Relaxed structures from a DFT study of a free-standing (100) film of 5 cation layers cut from antipolar orthorhombic (Pbca) HfO2; indexed on a 10.0 × 5.2 × 5.0 Å cell, bare

They can include metastable forms, forms that only their symmetry keeps from distorting, and reference structures, such as a clean host or a free molecule. Many lattices were held, and may come from another functional. Learned potentials proposed many of the starting structures, and made any amorphous part.

A film (10 Hf and 20 O atoms), relaxed in r2SCAN+rVV10:
30
Lattice="5.0416 0 0 0 5.2154 0 0 0 25.9" pbc="T T F"
O 4.417 0.191 7.046
O 1.893 3.028 6.994
Hf 0.632 1.642 7.691
Hf 3.143 4.228 8.069
O 4.252 2.491 8.717
O 1.805 0.494 8.776
O 1.961 3.329 9.732
O 4.31 4.684 9.857
Hf 3.731 2.829 10.741
Hf 1.189 4.987 10.673
O 2.499 1.236 11.576
O 0.001 1.398 11.586
O 0.004 3.863 12.097
O 2.507 3.958 12.106
Hf 3.794 0.203 12.968
Hf 1.279 2.406 12.995
O 0.647 0.639 13.914
O 3.178 1.967 13.908
O 0.636 3.259 14.746
O 3.156 4.568 14.731
Hf 3.787 2.846 15.675
Hf 1.266 4.99 15.675
O 0.026 1.292 16.499
O 2.548 1.326 16.496
O 2.483 3.811 17.11
O 5.003 4.023 17.112
Hf 3.696 0.345 17.923
Hf 1.174 2.275 17.922
O 2.035 0.795 18.905
O 4.556 1.826 18.906

A film (10 Hf and 20 O atoms), relaxed in r2SCAN+rVV10:
30
Lattice="5.0416 0 0 0 5.2154 0 0 0 25.9" pbc="T T F"
O 4.428 0.196 7.038
O 1.902 3.032 6.983
Hf 0.642 1.648 7.683
Hf 3.152 4.233 8.058
O 4.259 2.495 8.706
O 1.813 0.497 8.767
O 1.965 3.329 9.718
O 4.314 4.686 9.847
Hf 3.736 2.829 10.728
Hf 1.194 4.986 10.66
O 2.505 1.235 11.563
O 0.007 1.398 11.572
O 0.008 3.864 12.084
O 2.511 3.958 12.092
Hf 3.798 0.204 12.954
Hf 1.283 2.404 12.981
O 0.651 0.638 13.902
O 3.182 1.967 13.897
O 0.629 3.254 14.727
O 3.149 4.573 14.713
Hf 3.782 2.848 15.664
Hf 1.261 4.986 15.664
O 2.455 1.336 16.478
O 4.975 1.282 16.48
O 0.028 3.897 17.113
O 2.55 3.936 17.109
Hf 3.83 0.337 17.917
Hf 1.309 2.281 17.915
O 0.41 0.829 18.917
O 2.93 1.789 18.916
